Relaxed structures: P-43m Cu3TaSe4(110) on P-4m2 AlGaAs2(112) [zincblende (110)]

1 cell of Cu3TaSe4(110) on 1 of AlGaAs2(112), with [001] along [1-10]; the film is strained by +0.8% and +0.6% in the plane and −0.4% along its normal. The learned potential PET-MAD placed the film on the substrate, for up to three pairs of terminations. DFT then relaxed up to 6 Å on each side of the interface, with the rest of the substrate held and the rest of the film rigid, and the same atoms of each slab alone.

The interface (11 Al, 22 As, 15 Cu, 11 Ga, 20 Se and 5 Ta atoms), relaxed in r2SCAN+rVV10:
84
Lattice="5.6511 0 0 0 8.0066 0 0 0 56" pbc="T T F"
As 4.044 1.961 6.96
As 4.072 5.956 6.969
Ga 5.232 3.949 7.645
Al 5.232 7.971 7.634
Ga 2.84 1.949 9.118
Al 2.84 5.964 9.093
As 1.424 3.96 9.217
As 1.417 7.957 9.204
As 4.22 1.963 11.185
Al 5.641 3.962 11.213
As 4.205 5.951 11.166
Ga 5.63 7.954 11.211
Al 2.825 1.95 13.194
As 1.413 3.95 13.192
Ga 2.825 5.953 13.194
As 1.413 7.957 13.196
As 4.238 1.955 15.194
Ga 0 3.959 15.196
As 4.238 5.963 15.198
Al 0 7.962 15.196
Ga 2.825 1.965 17.197
As 1.413 3.969 17.199
Al 2.825 5.968 17.197
As 1.413 7.968 17.195
As 4.238 1.974 19.201
Al 0 3.974 19.199
As 4.238 5.973 19.197
Ga 0 7.977 19.199
Al 2.825 1.98 21.201
As 1.413 3.979 21.198
Ga 2.825 5.983 21.201
As 1.413 7.987 21.203
As 4.228 1.97 23.208
Ga 5.644 3.969 23.197
As 4.223 5.977 23.214
Al 5.644 7.979 23.186
As 1.408 3.949 25.211
Al 2.81 5.95 25.233
As 1.442 7.99 25.179
Ga 2.883 1.988 25.272
Ga 5.301 0.081 26.787
Al 5.468 3.889 27.055
As 4.197 5.988 27.247
As 4.016 1.97 27.457
Cu 2.966 5.54 29.145
Se 1.174 3.971 29.207
Se 3.972 1.867 31.197
Ta 2.571 3.816 31.213
Cu 5.396 3.831 31.249
Se 4.008 5.817 31.262
Cu 2.609 1.821 33.19
Se 1.171 3.803 33.219
Cu 2.559 5.799 33.216
Se 1.185 7.824 33.18
Se 4.01 1.808 35.173
Se 4.019 5.834 35.176
Ta 2.595 7.822 35.174
Cu 5.425 7.827 35.174
Se 1.181 3.818 37.134
Cu 2.59 1.816 37.155
Cu 2.588 5.82 37.151
Se 1.181 7.822 37.171
Se 4.019 1.831 39.133
Ta 2.595 3.819 39.131
Cu 5.425 3.823 39.131
Se 4.01 5.811 39.13
Cu 2.588 1.817 41.108
Se 1.181 3.819 41.128
Cu 2.59 5.82 41.111
Se 1.181 7.822 41.091
Se 4.01 1.808 43.086
Se 4.019 5.834 43.089
Ta 2.595 7.822 43.088
Cu 5.425 7.827 43.088
Cu 2.543 5.793 45.026
Cu 2.652 1.788 45.095
Se 1.206 3.773 45.071
Se 1.183 7.824 45.081
Se 4.022 5.865 46.946
Cu 5.415 3.842 47.025
Se 4.012 1.858 47.104
Ta 2.597 3.806 47.085
Cu 2.361 5.92 48.566
Se 1.114 4.042 49.044

The strained slab of P-43m Cu3TaSe4(110) alone (15 Cu, 20 Se and 5 Ta atoms), relaxed in r2SCAN+rVV10:
40
Lattice="5.6511 0 0 0 8.0066 0 0 0 33.6" pbc="T T F"
Se 1.153 3.995 6.891
Cu 2.42 5.879 7.319
Se 4.011 1.869 8.824
Ta 2.603 3.821 8.875
Cu 5.428 3.849 8.896
Se 4.041 5.875 8.979
Cu 2.647 1.807 10.83
Se 1.196 3.782 10.883
Cu 2.564 5.787 10.898
Se 1.198 7.823 10.85
Se 4.024 1.809 12.842
Se 4.033 5.835 12.845
Ta 2.609 7.823 12.844
Cu 5.439 7.828 12.844
Cu 2.604 1.818 14.824
Se 1.195 3.82 14.803
Cu 2.602 5.821 14.82
Se 1.195 7.824 14.84
Se 4.033 1.832 16.802
Ta 2.609 3.82 16.8
Cu 5.439 3.825 16.8
Se 4.024 5.813 16.799
Cu 2.602 1.818 18.777
Se 1.195 3.821 18.797
Cu 2.604 5.821 18.78
Se 1.195 7.823 18.76
Se 4.024 1.809 20.755
Se 4.033 5.835 20.758
Ta 2.609 7.823 20.757
Cu 5.439 7.828 20.757
Se 1.22 3.774 22.74
Cu 2.557 5.794 22.695
Cu 2.666 1.79 22.764
Se 1.197 7.825 22.75
Se 4.036 5.866 24.615
Cu 5.429 3.843 24.694
Se 4.026 1.859 24.773
Ta 2.611 3.807 24.755
Cu 2.375 5.921 26.235
Se 1.128 4.043 26.712
